Relaxed structures from a DFT study of interstitial As in HfZrO4 (P-1)

They can include metastable forms and reference structures, such as a clean host or a free molecule. Learned potentials proposed many of the starting structures, and made any amorphous part.

A periodic cell (AsHf12O48Zr12, charge -1), relaxed in HSE06:
73
Lattice="-6.0065 5.1987 -5.2178 -6.0416 -5.2094 -5.2139 -3.3502 0.0228 10.493" pbc="T T T"
O -8.562 -0.945 -7.034
Zr -10.268 0.164 -6.712
Hf -7.378 -2.415 -6.274
Hf -7.387 2.784 -6.34
O -9.134 1.745 -6.062
O -10.935 -1.295 -5.317
O -6.415 1.34 -5.162
O -6.277 -3.953 -5.063
O -11.392 1.255 -5.067
O -8.114 -1.714 -4.403
O -8.129 3.478 -4.426
Hf -9.832 -2.831 -4.105
Hf -9.819 2.38 -4.108
Zr -12.065 -0.223 -3.683
Zr -6.854 -0.217 -3.667
O -8.626 0.872 -3.406
O -10.478 -1.355 -2.7
O -5.383 3.829 -2.721
O -5.458 -1.574 -2.627
O -10.945 1.346 -2.469
O -5.859 1.336 -2.452
O -5.859 -3.98 -2.438
O -7.656 -0.878 -1.762
O -12.734 -0.783 -1.793
O -2.494 -0.814 -1.816
O -7.675 4.302 -1.771
Zr -14.48 0.214 -1.464
Zr -9.355 0.201 -1.51
Zr -4.232 0.217 -1.545
Hf -6.476 2.795 -1.06
Hf -6.486 -2.438 -1.04
O -8.222 -3.486 -0.767
O -8.19 1.728 -0.776
O -3.015 1.663 -0.693
O -10.019 -1.298 -0.078
O -4.904 -1.261 -0.084
O -10.456 1.2 0.119
O -5.374 1.271 0.142
O -12.416 -1.593 0.716
O -7.211 -1.753 0.852
O -7.2 3.446 0.851
Hf -8.941 -2.799 1.127
Hf -8.928 2.348 1.125
Zr -6.014 -0.235 1.547
Zr -0.947 -0.218 1.545
Zr -11.149 -0.241 1.555
O -7.788 -4.353 1.803
O -7.755 0.832 1.82
O -12.941 0.744 1.868
O -2.623 0.893 1.872
O -9.599 -1.352 2.543
O -4.441 -1.346 2.529
O -9.518 3.812 2.564
O -10.089 1.331 2.735
O -10.015 -3.869 2.802
O -4.944 1.339 2.757
O -6.756 -0.897 3.459
Zr -3.374 0.217 3.744
Zr -8.454 0.268 3.757
Hf -5.58 2.855 4.131
Hf -5.589 -2.426 4.205
O -7.425 2.005 4.244
O -7.338 -3.47 4.448
O -9.14 -1.308 5.156
O -3.998 -1.262 5.161
O -9.192 3.998 5.15
O -4.484 1.295 5.371
O -6.138 -2.118 6.18
As -7.383 0.044 6.247
Hf -8.116 2.542 6.265
Hf -8.038 -2.923 6.416
Zr -4.995 -0.193 6.822
O -6.623 1.451 7.269

A periodic cell (AsHf12O48Zr12, charge -2, net moment 1 μB), relaxed in HSE06:
73
Lattice="-6.0065 5.1987 -5.2178 -6.0416 -5.2094 -5.2139 -3.3502 0.0228 10.493" pbc="T T T"
O -8.59 -0.921 -7.047
Zr -10.282 0.185 -6.721
Hf -7.484 -2.457 -6.333
Hf -7.352 2.789 -6.327
O -9.123 1.751 -6.058
O -10.942 -1.29 -5.318
O -6.404 1.326 -5.152
O -6.259 -3.955 -5.064
O -11.393 1.261 -5.067
O -8.185 -1.719 -4.405
O -8.118 3.485 -4.417
Hf -9.855 -2.853 -4.078
Hf -9.815 2.396 -4.12
Zr -12.068 -0.219 -3.683
Zr -6.891 -0.238 -3.717
O -8.638 0.871 -3.419
O -10.5 -1.352 -2.696
O -5.369 3.824 -2.714
O -5.481 -1.534 -2.632
O -5.874 1.333 -2.47
O -10.943 1.36 -2.47
O -5.859 -3.95 -2.439
O -7.68 -0.889 -1.781
O -12.734 -0.776 -1.78
O -2.482 -0.83 -1.798
O -7.655 4.309 -1.764
Zr -4.216 0.234 -1.612
Zr -9.358 0.201 -1.516
Zr -14.475 0.218 -1.433
Hf -6.471 2.791 -1.062
Hf -6.484 -2.42 -1.046
O -8.208 -3.487 -0.756
O -8.195 1.736 -0.782
O -3.029 1.583 -0.594
O -10.024 -1.298 -0.1
O -4.907 -1.264 -0.087
O -10.442 1.19 0.107
O -5.407 1.277 0.141
O -12.412 -1.598 0.713
O -7.225 -1.734 0.831
O -7.203 3.449 0.86
Hf -8.943 -2.797 1.125
Hf -8.939 2.358 1.134
Zr -11.168 -0.228 1.538
Zr -6.022 -0.234 1.536
Zr -0.909 -0.218 1.541
O -7.769 -4.334 1.818
O -7.762 0.836 1.816
O -12.955 0.776 1.855
O -2.602 0.898 1.902
O -9.632 -1.351 2.493
O -4.431 -1.336 2.527
O -9.493 3.817 2.586
O -10.093 1.33 2.738
O -9.98 -3.873 2.812
O -4.947 1.331 2.763
O -6.768 -0.931 3.415
Zr -3.354 0.222 3.748
Zr -8.483 0.22 3.751
Hf -5.591 2.849 4.136
Hf -5.557 -2.407 4.206
O -7.418 1.961 4.264
O -7.32 -3.431 4.457
O -9.333 -1.33 5.066
O -3.964 -1.247 5.153
O -9.161 3.978 5.171
O -4.474 1.309 5.375
O -6.01 -2.151 6.217
As -7.373 -0.096 6.154
Hf -8.051 2.449 6.318
Hf -8.011 -2.846 6.382
Zr -5.009 -0.164 6.847
O -6.524 1.574 7.462

A periodic cell (AsHf12O48Zr12, charge -3), relaxed in HSE06:
73
Lattice="-6.0065 5.1987 -5.2178 -6.0416 -5.2094 -5.2139 -3.3502 0.0228 10.493" pbc="T T T"
O -8.518 -0.833 -7.038
Zr -10.243 0.262 -6.853
Hf -7.611 2.7 -6.412
Hf -7.347 -2.386 -6.326
O -9.034 1.454 -5.683
O -10.943 -1.239 -5.311
O -6.437 -3.866 -5.158
O -11.451 1.31 -5.073
O -6.223 1.265 -5.076
O -8.139 -1.668 -4.431
O -8.239 3.514 -4.448
Hf -9.823 -2.776 -4.131
Hf -9.854 2.356 -4.058
Zr -12.062 -0.215 -3.692
Zr -6.904 -0.193 -3.685
O -8.591 0.954 -3.258
O -5.38 -1.359 -2.724
O -10.448 -1.307 -2.703
O -5.484 3.713 -2.63
O -5.895 -3.849 -2.468
O -10.974 1.343 -2.452
O -5.853 1.286 -2.435
O -2.583 -0.862 -1.854
O -12.793 -0.93 -1.839
O -7.672 -0.883 -1.775
O -7.694 4.304 -1.825
Zr -14.542 0.19 -1.473
Zr -9.365 0.247 -1.47
Zr -4.265 0.238 -1.527
Hf -6.485 -2.385 -1.074
Hf -6.472 2.813 -1.058
O -8.206 -3.453 -0.785
O -3.095 1.792 -0.844
O -8.18 1.723 -0.732
O -4.926 -1.256 -0.119
O -9.952 -1.218 -0.081
O -5.366 1.3 0.147
O -10.511 1.331 0.159
O -7.228 3.515 0.802
O -7.228 -1.721 0.859
As -13.458 -0.148 0.889
O -11.909 -2.153 1.013
Hf -8.97 -2.816 1.134
Hf -8.937 2.429 1.116
Zr -0.883 -0.24 1.439
Zr -6.05 -0.184 1.523
Zr -11.076 -0.146 1.622
O -7.788 -4.34 1.81
O -7.73 0.92 1.827
O -2.609 0.909 1.782
O -12.464 1.728 2.448
O -9.635 3.89 2.428
O -4.498 -1.321 2.508
O -9.506 -1.347 2.586
O -10.111 -3.847 2.733
O -4.908 1.399 2.738
O -9.942 1.343 2.796
O -6.712 -0.737 3.439
Zr -3.329 0.228 3.682
Zr -8.453 0.259 3.795
Hf -5.626 -2.334 4.125
Hf -5.514 2.837 4.198
O -7.439 -3.237 4.257
O -7.276 1.82 4.447
O -9.453 3.863 4.963
O -4.008 -1.275 5.078
O -9.159 -1.22 5.172
O -4.401 1.206 5.299
O -6.377 -1.585 5.925
Hf -7.998 -2.806 6.339
Hf -7.969 2.467 6.326
Zr -5.158 -0.179 6.73
O -6.931 0.847 7.057

A periodic cell (AsHf12O48Zr12, net moment 1 μB), relaxed in HSE06:
73
Lattice="-6.0065 5.1987 -5.2178 -6.0416 -5.2094 -5.2139 -3.3502 0.0228 10.493" pbc="T T T"
O -8.549 -0.865 -7.033
Zr -10.273 0.254 -6.709
Hf -7.379 -2.385 -6.293
Hf -7.464 2.774 -6.304
O -9.067 1.627 -5.833
O -10.917 -1.257 -5.307
O -6.326 -3.925 -5.14
O -6.284 1.23 -5.068
O -11.426 1.28 -5.073
O -8.14 -1.705 -4.405
O -8.175 3.493 -4.402
Hf -9.85 -2.797 -4.108
Hf -4.752 2.347 -4.12
Hf -9.853 2.376 -4.055
Zr -12.07 -0.232 -3.671
Zr -6.967 -0.216 -3.661
O -8.658 0.898 -3.309
O -5.316 3.886 -2.76
O -10.507 -1.313 -2.658
O -5.384 -1.34 -2.702
O -5.829 -3.863 -2.504
O -5.837 1.354 -2.476
O -10.986 1.346 -2.406
O -7.644 4.335 -1.857
O -7.682 -0.879 -1.756
O -2.582 -0.895 -1.816
Zr -4.258 0.234 -1.487
Zr -9.373 0.251 -1.421
Hf -6.487 -2.379 -1.055
Hf -6.45 2.857 -1.11
O -8.197 -3.471 -0.757
O -8.127 1.739 -0.764
O -3.069 1.746 -0.788
O -4.921 -1.264 -0.093
O -10.011 -1.251 -0.022
As -12.851 0.02 0.057
O -5.374 1.298 0.145
O -10.363 1.403 0.228
O -7.235 3.605 0.668
O -7.226 -1.713 0.84
O -12.369 -1.792 0.905
Hf -8.958 -2.791 1.132
Hf -8.839 2.458 1.139
Zr -6.037 -0.2 1.538
Zr -0.922 -0.218 1.474
Zr -10.995 -0.085 1.714
O -2.614 0.913 1.808
O -7.788 -4.311 1.872
O -7.713 0.929 1.868
O -12.678 1.264 2.159
O -4.458 -1.321 2.528
O -9.686 3.884 2.479
O -9.519 -1.343 2.599
O -10.166 -3.813 2.734
O -9.965 1.373 2.85
O -4.912 1.374 2.754
O -6.973 3.992 3.167
O -6.734 -0.839 3.436
Zr -8.687 -5.068 3.621
Zr -3.329 0.249 3.714
Zr -8.433 0.229 3.81
Hf -5.543 -2.313 4.172
Hf -5.552 2.81 4.165
O -7.317 -3.36 4.427
O -7.256 1.685 4.539
O -4.011 -1.196 5.121
O -9.29 3.852 5.1
O -9.16 -1.255 5.193
O -4.485 1.311 5.352
O -6.39 -1.628 6.005
Hf -8.094 -2.753 6.38
Zr -5.213 -0.172 6.735
O -6.912 0.896 7.109

A periodic cell (AsHf12O48Zr12, charge +5), relaxed in DD-RSH-CAM:
73
Lattice="-6.0065 5.1987 -5.2178 -6.0416 -5.2094 -5.2139 -3.3502 0.0228 10.493" pbc="T T T"
O -8.612 -0.863 -7.099
Zr -10.38 0.05 -6.683
Hf -7.478 -2.377 -6.354
O -9.114 1.802 -6.276
Hf -6.973 2.922 -6.004
O -10.956 -1.321 -5.289
O -6.39 -3.969 -5.172
O -11.298 1.253 -5.098
O -6.195 1.285 -5.103
O -8.136 -1.736 -4.458
O -8.077 3.508 -4.459
Hf -5.03 -2.814 -4.279
Hf -9.842 -2.835 -4.098
Hf -9.852 2.447 -4.099
Zr -12.036 -0.218 -3.663
Zr -6.987 -0.219 -3.686
O -8.627 0.922 -3.462
O -5.34 -1.411 -2.733
O -10.469 -1.346 -2.708
O -5.328 3.827 -2.655
O -5.853 -3.913 -2.512
O -5.761 1.3 -2.475
O -10.908 1.358 -2.476
O -2.517 -1.222 -1.91
O -7.646 -0.882 -1.833
O -12.739 -0.839 -1.76
O -7.678 4.281 -1.793
Zr -9.356 0.196 -1.516
Zr -4.304 0.198 -1.492
Zr -14.413 0.275 -1.509
Hf -6.477 -2.397 -1.071
Hf -6.482 2.773 -1.057
O -3.074 1.653 -0.81
O -8.154 -3.495 -0.74
O -8.191 1.711 -0.748
O -10.012 -1.28 -0.101
O -4.891 -1.273 -0.103
O -10.499 1.242 0.13
O -5.391 1.244 0.144
O -7.196 -1.665 0.818
O -7.208 3.502 0.813
O -12.296 -1.728 0.865
Hf -8.874 -2.77 1.1
Hf -8.889 2.465 1.07
Zr -11.087 -0.308 1.483
Zr -6.039 -0.179 1.556
Zr -0.931 -0.186 1.627
O -7.694 -4.252 1.877
O -2.618 0.897 1.873
O -12.889 1.057 1.893
O -7.897 0.9 1.957
O -9.605 -1.252 2.535
O -4.495 -1.343 2.508
O -10.486 1.707 2.646
As -12.082 2.413 2.607
O -9.473 3.97 2.628
O -10.051 -3.805 2.731
O -4.937 1.344 2.752
O -6.704 -0.863 3.577
Zr -3.344 0.241 3.731
Zr -8.325 0.16 3.809
Hf -5.55 2.825 4.131
Hf -5.531 -2.475 4.153
O -7.328 -3.39 4.52
O -7.274 1.756 4.522
O -9.207 -1.257 5.138
O -4.089 -1.261 5.181
O -8.944 4.044 5.314
O -4.422 1.304 5.35
O -6.264 -1.907 6.335
Hf -7.901 2.362 6.451
Zr -4.973 -0.052 6.784
O -6.766 0.811 7.128

A periodic cell (AsHf12O48Zr12, charge +4, net moment 1 μB), relaxed in DD-RSH-CAM:
73
Lattice="-6.0065 5.1987 -5.2178 -6.0416 -5.2094 -5.2139 -3.3502 0.0228 10.493" pbc="T T T"
O -8.597 -0.896 -7.074
Zr -10.351 0.046 -6.688
Hf -7.448 -2.39 -6.337
O -9.038 1.743 -6.161
Hf -7.024 2.905 -6.041
O -10.951 -1.323 -5.293
O -6.355 -3.961 -5.143
O -11.309 1.248 -5.099
O -6.197 1.277 -5.119
O -8.138 -1.727 -4.451
O -8.074 3.518 -4.448
Hf -4.963 -2.798 -4.243
Hf -9.837 -2.834 -4.097
Hf -9.843 2.429 -4.109
Zr -12.041 -0.217 -3.662
Zr -6.985 -0.217 -3.687
O -8.623 0.935 -3.424
O -10.473 -1.346 -2.709
O -5.405 -1.339 -2.746
O -5.323 3.836 -2.662
O -5.824 -3.889 -2.5
O -5.764 1.326 -2.478
O -10.917 1.358 -2.481
O -2.513 -1.158 -1.892
O -7.672 -0.886 -1.823
O -7.659 4.297 -1.791
O -12.736 -0.836 -1.749
Zr -9.364 0.205 -1.508
Zr -4.298 0.21 -1.501
Zr -14.417 0.271 -1.491
Hf -6.481 -2.387 -1.078
Hf -6.484 2.781 -1.056
O -3.063 1.652 -0.795
O -8.158 -3.488 -0.736
O -8.182 1.713 -0.742
O -10.015 -1.282 -0.094
O -4.891 -1.279 -0.121
O -10.484 1.242 0.115
O -5.387 1.244 0.146
O -7.198 -1.668 0.823
O -7.206 3.493 0.823
O -12.286 -1.753 0.868
Hf -8.886 -2.774 1.111
Hf -8.91 2.467 1.077
Zr -11.106 -0.291 1.496
Zr -6.037 -0.184 1.554
Zr -0.907 -0.184 1.61
O -12.876 0.885 1.818
O -7.704 -4.263 1.875
O -2.599 0.907 1.874
O -7.92 0.9 1.962
O -9.599 -1.256 2.549
O -4.489 -1.337 2.496
O -10.592 1.75 2.62
As -12.25 2.432 2.63
O -9.461 3.962 2.619
O -10.051 -3.815 2.744
O -4.93 1.344 2.751
O -6.696 -0.854 3.55
Zr -3.333 0.244 3.727
Zr -8.326 0.149 3.815
Hf -5.546 2.825 4.14
Hf -5.53 -2.46 4.159
O -7.328 -3.379 4.492
O -7.265 1.746 4.515
O -9.192 -1.266 5.147
O -4.043 -1.254 5.161
O -8.964 4.024 5.294
O -4.422 1.295 5.357
O -6.22 -1.866 6.228
Hf -7.915 2.37 6.433
Zr -4.988 -0.087 6.782
O -6.774 0.821 7.122

A periodic cell (AsHf12O48Zr12, charge +3), relaxed in DD-RSH-CAM:
73
Lattice="-6.0065 5.1987 -5.2178 -6.0416 -5.2094 -5.2139 -3.3502 0.0228 10.493" pbc="T T T"
O -8.533 -0.875 -7.013
Zr -10.249 0.222 -6.734
Hf -7.337 -2.38 -6.277
Hf -7.319 2.804 -6.293
O -9.054 1.74 -6.037
O -10.904 -1.258 -5.333
O -6.284 -3.953 -5.078
O -11.369 1.288 -5.091
O -6.231 1.278 -5.063
O -8.066 -1.697 -4.41
O -8.069 3.489 -4.427
Hf -9.735 2.398 -4.167
Hf -9.756 -2.779 -4.13
Hf -4.777 -2.841 -4.091
Zr -11.947 -0.288 -3.718
Zr -6.875 -0.196 -3.676
O -8.574 0.917 -3.355
O -10.453 -1.355 -2.71
O -5.338 -1.354 -2.722
O -5.349 3.874 -2.702
O -10.915 1.246 -2.559
O -5.827 -3.848 -2.475
O -5.779 1.352 -2.467
O -12.777 -0.858 -1.794
O -7.635 -0.877 -1.75
O -2.467 -0.819 -1.755
O -7.69 4.299 -1.807
Zr -9.286 0.239 -1.512
Zr -4.213 0.237 -1.496
Zr -14.514 0.15 -1.417
Hf -6.439 -2.394 -1.07
Hf -6.454 2.824 -1.095
O -3.002 1.744 -0.791
O -8.198 -3.468 -0.742
O -8.177 1.732 -0.697
O -4.943 -1.214 -0.155
O -10.027 -1.203 -0.066
O -5.31 1.351 0.113
O -10.455 1.372 0.314
O -7.16 3.516 0.816
O -12.311 -1.731 0.866
Hf -9.052 -2.765 1.041
O -7.144 -1.778 0.985
Hf -8.762 2.407 1.259
Zr -0.9 -0.224 1.539
Zr -5.939 -0.037 1.498
Zr -11.184 -0.226 1.646
O -12.897 0.869 1.838
O -7.639 -4.15 1.938
O -7.685 0.901 1.878
O -2.601 0.9 1.855
O -4.563 -1.367 2.371
O -9.577 -1.357 2.556
O -9.518 3.894 2.604
O -4.902 1.364 2.742
O -10.02 -3.852 2.759
Hf -6.479 -2.658 2.8
O -9.995 1.361 2.825
O -6.79 -0.789 3.443
Zr -3.328 0.256 3.685
Zr -8.464 0.251 3.795
Hf -5.589 2.849 4.168
O -7.423 -3.405 4.439
O -7.3 1.792 4.469
As -5.251 -2.367 4.966
O -9.11 -1.251 5.186
O -9.104 3.947 5.198
O -3.956 -1.236 5.293
O -4.478 1.287 5.355
O -6.201 -1.826 6.285
Hf -8.021 2.427 6.378
Zr -5.102 -0.067 6.932
O -6.846 0.879 7.079

A periodic cell (AsHf12O48Zr12, charge +2, net moment 1 μB), relaxed in DD-RSH-CAM:
73
Lattice="-6.0065 5.1987 -5.2178 -6.0416 -5.2094 -5.2139 -3.3502 0.0228 10.493" pbc="T T T"
O -8.583 -0.896 -7.04
Zr -10.277 0.207 -6.7
Hf -7.459 -2.423 -6.293
Hf -7.388 2.801 -6.276
O -9.093 1.716 -5.989
O -10.955 -1.29 -5.317
O -6.289 -3.984 -5.065
O -11.388 1.261 -5.059
O -6.291 1.267 -5.125
O -8.187 -1.734 -4.415
O -8.124 3.483 -4.414
Hf -4.808 -2.899 -4.09
Hf -9.873 -2.828 -4.09
Hf -9.826 2.372 -4.1
Hf -4.771 2.505 -4.135
Zr -12.067 -0.231 -3.671
Zr -6.966 -0.245 -3.706
O -8.623 0.885 -3.372
O -10.497 -1.359 -2.698
O -5.343 -1.34 -2.749
O -5.38 3.883 -2.705
O -5.852 -3.861 -2.455
O -10.922 1.321 -2.457
O -5.738 1.343 -2.496
O -7.652 -0.901 -1.812
O -2.485 -0.863 -1.831
O -7.678 4.296 -1.777
O -12.75 -0.847 -1.745
Zr -9.348 0.192 -1.492
Zr -4.259 0.171 -1.476
Zr -14.423 0.231 -1.403
Hf -6.479 -2.394 -1.055
Hf -6.464 2.802 -1.062
O -3.094 1.672 -0.78
O -8.173 -3.481 -0.736
O -8.17 1.691 -0.747
O -10.049 -1.253 -0.075
O -4.903 -1.271 -0.099
O -10.504 1.28 0.148
O -5.39 1.246 0.161
O -7.205 -1.696 0.831
O -7.201 3.467 0.831
O -12.393 -1.71 0.853
Hf -8.894 -2.778 1.132
Hf -8.893 2.363 1.116
Zr -11.231 -0.208 1.542
Zr -6.026 -0.206 1.576
Zr -0.967 -0.217 1.557
O -7.761 -4.317 1.889
O -7.776 0.849 1.886
O -12.913 0.899 1.887
O -2.642 0.891 1.873
O -4.488 -1.356 2.545
O -9.652 -1.327 2.517
O -9.462 3.827 2.605
O -10.137 1.379 2.742
O -10.013 -3.852 2.834
O -4.94 1.329 2.802
O -6.794 -0.925 3.489
Zr -8.7 0.186 3.648
Zr -3.339 0.23 3.761
Hf -5.518 -2.469 4.15
Hf -5.543 2.846 4.17
O -7.276 -3.466 4.539
O -7.292 1.801 4.456
O -9.299 -1.347 5.134
O -4.017 -1.279 5.196
O -9.148 3.941 5.192
As -6.97 -0.063 5.444
O -4.393 1.306 5.423
O -6.373 -1.672 6.119
Zr -4.825 -0.167 6.935
O -6.78 0.888 7.031

A periodic cell (AsHf12O48Zr12, charge +1), relaxed in DD-RSH-CAM:
73
Lattice="-6.0065 5.1987 -5.2178 -6.0416 -5.2094 -5.2139 -3.3502 0.0228 10.493" pbc="T T T"
O -8.53 -0.844 -7.049
Zr -10.284 0.206 -6.725
Hf -7.405 -2.367 -6.299
Hf -7.443 2.789 -6.302
O -9.117 1.684 -5.969
O -10.924 -1.25 -5.318
O -6.327 -3.912 -5.123
O -6.274 1.24 -5.078
O -11.42 1.275 -5.06
O -8.145 -1.692 -4.42
O -8.183 3.494 -4.418
Hf -9.844 -2.799 -4.104
Hf -4.782 -2.727 -4.133
Hf -9.854 2.392 -4.09
Hf -4.753 2.354 -4.115
Zr -12.059 -0.18 -3.654
Zr -6.978 -0.202 -3.668
O -8.661 0.908 -3.34
O -5.34 3.884 -2.757
O -10.531 -1.335 -2.668
O -5.396 -1.322 -2.713
O -5.807 -3.842 -2.493
O -5.826 1.363 -2.466
O -10.964 1.348 -2.406
O -12.861 -0.927 -1.756
O -7.692 -0.883 -1.781
O -2.569 -0.884 -1.829
O -7.643 4.325 -1.824
Zr -4.253 0.237 -1.494
Zr -9.358 0.255 -1.444
Hf -6.493 -2.376 -1.058
Hf -6.448 2.842 -1.075
O -3.071 1.745 -0.782
O -8.194 -3.482 -0.742
O -8.12 1.741 -0.747
O -4.935 -1.257 -0.106
O -10.014 -1.263 -0.037
As -12.845 0.014 0.058
O -5.361 1.293 0.158
O -10.347 1.381 0.209
O -7.224 -1.71 0.834
O -7.184 3.55 0.804
O -12.391 -1.763 0.904
Hf -8.932 -2.805 1.137
Hf -8.859 2.448 1.137
Zr -6.044 -0.202 1.546
Zr -0.938 -0.22 1.497
Zr -10.946 -0.132 1.661
O -2.605 0.916 1.834
O -7.808 -4.331 1.886
O -7.728 0.92 1.881
O -12.833 0.971 1.872
O -4.471 -1.331 2.518
O -9.648 3.892 2.506
O -9.513 -1.343 2.587
O -10.174 -3.807 2.745
O -10.004 1.368 2.823
O -4.9 1.356 2.765
O -6.731 -0.826 3.457
Zr -8.737 -5.014 3.674
Zr -3.319 0.235 3.722
Zr -8.431 0.24 3.793
Hf -5.55 -2.322 4.169
Hf -5.511 2.758 4.181
O -7.308 -3.376 4.421
O -7.274 1.737 4.503
O -4.023 -1.204 5.131
O -9.304 3.877 5.119
O -9.169 -1.247 5.184
O -4.479 1.307 5.362
O -6.372 -1.679 6.044
Zr -5.214 -0.182 6.752
O -6.912 0.889 7.089

A periodic cell (AsHf12O48Zr12, net moment 1 μB), relaxed in DD-RSH-CAM:
73
Lattice="-6.0065 5.1987 -5.2178 -6.0416 -5.2094 -5.2139 -3.3502 0.0228 10.493" pbc="T T T"
O -8.622 -0.949 -7.06
Zr -10.275 0.206 -6.697
Hf -7.499 -2.462 -6.31
Hf -7.363 2.794 -6.295
O -9.079 1.698 -5.981
O -10.959 -1.294 -5.314
O -6.285 -4.01 -5.053
O -11.379 1.271 -5.054
O -6.314 1.266 -5.132
O -8.218 -1.699 -4.431
O -8.144 3.51 -4.438
Hf -4.773 -2.897 -4.109
Hf -9.823 2.383 -4.104
Hf -9.859 -2.848 -4.042
Zr -12.066 -0.231 -3.675
Zr -6.942 -0.249 -3.744
O -8.612 0.912 -3.373
O -5.357 -1.356 -2.759
O -10.497 -1.346 -2.688
O -5.39 3.847 -2.704
O -5.841 -3.881 -2.452
O -5.785 1.313 -2.492
O -10.919 1.339 -2.445
O -7.678 -0.921 -1.867
O -2.537 -0.892 -1.851
O -12.782 -0.906 -1.81
O -7.691 4.269 -1.784
Zr -9.342 0.217 -1.498
Zr -4.229 0.247 -1.49
Zr -14.445 0.192 -1.4
Hf -6.467 -2.37 -1.095
Hf -6.476 2.804 -1.051
Hf -11.576 -2.344 -1.037
O -8.123 -3.513 -0.72
O -8.162 1.682 -0.727
O -3.011 1.561 -0.561
O -4.905 -1.269 -0.099
O -10.048 -1.231 -0.099
O -10.495 1.283 0.15
O -5.383 1.274 0.159
O -7.252 -1.617 0.694
O -12.431 -1.617 0.762
O -7.23 3.498 0.81
Hf -8.852 -2.774 1.145
Hf -8.936 2.387 1.135
Zr -11.235 -0.202 1.526
Zr -6.041 -0.238 1.554
Zr -0.953 -0.236 1.556
O -7.71 -4.28 1.898
O -12.922 0.877 1.918
O -7.754 0.894 1.898
O -2.605 0.918 1.953
O -9.693 -1.335 2.478
O -4.49 -1.337 2.547
O -9.513 3.84 2.592
O -10.13 1.361 2.743
O -4.941 1.325 2.823
O -9.958 -3.86 2.857
O -6.939 -1.162 3.229
Zr -8.652 0.116 3.632
Zr -3.337 0.235 3.799
Hf -5.568 -2.427 4.173
O -7.264 -3.558 4.549
O -7.286 1.788 4.477
O -9.331 -1.39 5.089
O -4.016 -1.267 5.187
O -9.152 3.919 5.188
As -6.898 -0.012 5.394
O -4.333 1.38 5.448
O -6.367 -1.826 6.11
Hf -8.068 2.439 6.393
Zr -4.96 -0.087 6.934
O -6.604 1.338 7.434

A periodic cell (AsHf12O48Zr12, charge -1), relaxed in DD-RSH-CAM:
73
Lattice="-6.0065 5.1987 -5.2178 -6.0416 -5.2094 -5.2139 -3.3502 0.0228 10.493" pbc="T T T"
O -8.574 -0.96 -7.054
Zr -10.261 0.163 -6.71
Hf -7.381 -2.41 -6.275
Hf -7.388 2.784 -6.339
O -9.122 1.726 -6.042
O -10.948 -1.295 -5.326
O -6.405 1.352 -5.152
O -6.27 -3.953 -5.056
O -11.381 1.258 -5.059
O -8.13 -1.695 -4.427
O -8.141 3.497 -4.445
Hf -9.828 -2.829 -4.105
Hf -9.813 2.38 -4.107
Zr -12.073 -0.22 -3.686
Zr -6.861 -0.219 -3.667
O -8.613 0.892 -3.385
O -10.495 -1.351 -2.711
O -5.398 3.831 -2.73
O -5.484 -1.582 -2.639
O -10.931 1.343 -2.46
O -5.845 -3.991 -2.431
O -5.842 1.322 -2.44
O -7.676 -0.901 -1.787
O -12.75 -0.802 -1.816
O -2.494 -0.819 -1.829
O -7.692 4.28 -1.796
Zr -14.477 0.213 -1.467
Zr -9.35 0.201 -1.511
Zr -4.22 0.212 -1.532
Hf -6.48 2.792 -1.063
Hf -6.49 -2.438 -1.044
O -8.175 1.703 -0.755
O -8.207 -3.51 -0.748
O -3.008 1.654 -0.685
O -10.031 -1.298 -0.087
O -4.916 -1.264 -0.092
O -10.442 1.202 0.128
O -5.362 1.276 0.156
O -12.419 -1.578 0.706
O -7.224 -1.729 0.829
O -7.212 3.468 0.827
Hf -8.937 -2.798 1.124
Hf -8.921 2.345 1.127
Zr -6.02 -0.234 1.546
Zr -0.954 -0.218 1.543
Zr -11.153 -0.237 1.555
O -7.771 -4.327 1.827
O -7.74 0.85 1.845
O -12.927 0.762 1.891
O -2.609 0.913 1.891
O -9.616 -1.354 2.533
O -4.458 -1.342 2.52
O -9.522 3.808 2.559
O -10.073 1.324 2.745
O -10.007 -3.873 2.806
O -4.93 1.336 2.768
O -6.769 -0.915 3.442
Zr -3.368 0.216 3.745
Zr -8.447 0.267 3.764
Hf -5.585 2.86 4.129
Hf -5.596 -2.43 4.208
O -7.417 1.991 4.266
O -7.331 -3.496 4.464
O -9.159 -1.307 5.147
O -9.2 4 5.144
O -4.008 -1.264 5.153
O -4.468 1.295 5.378
O -6.154 -2.107 6.159
As -7.376 0.056 6.26
Hf -8.112 2.556 6.261
Hf -8.038 -2.926 6.415
Zr -4.978 -0.195 6.823
O -6.628 1.46 7.269
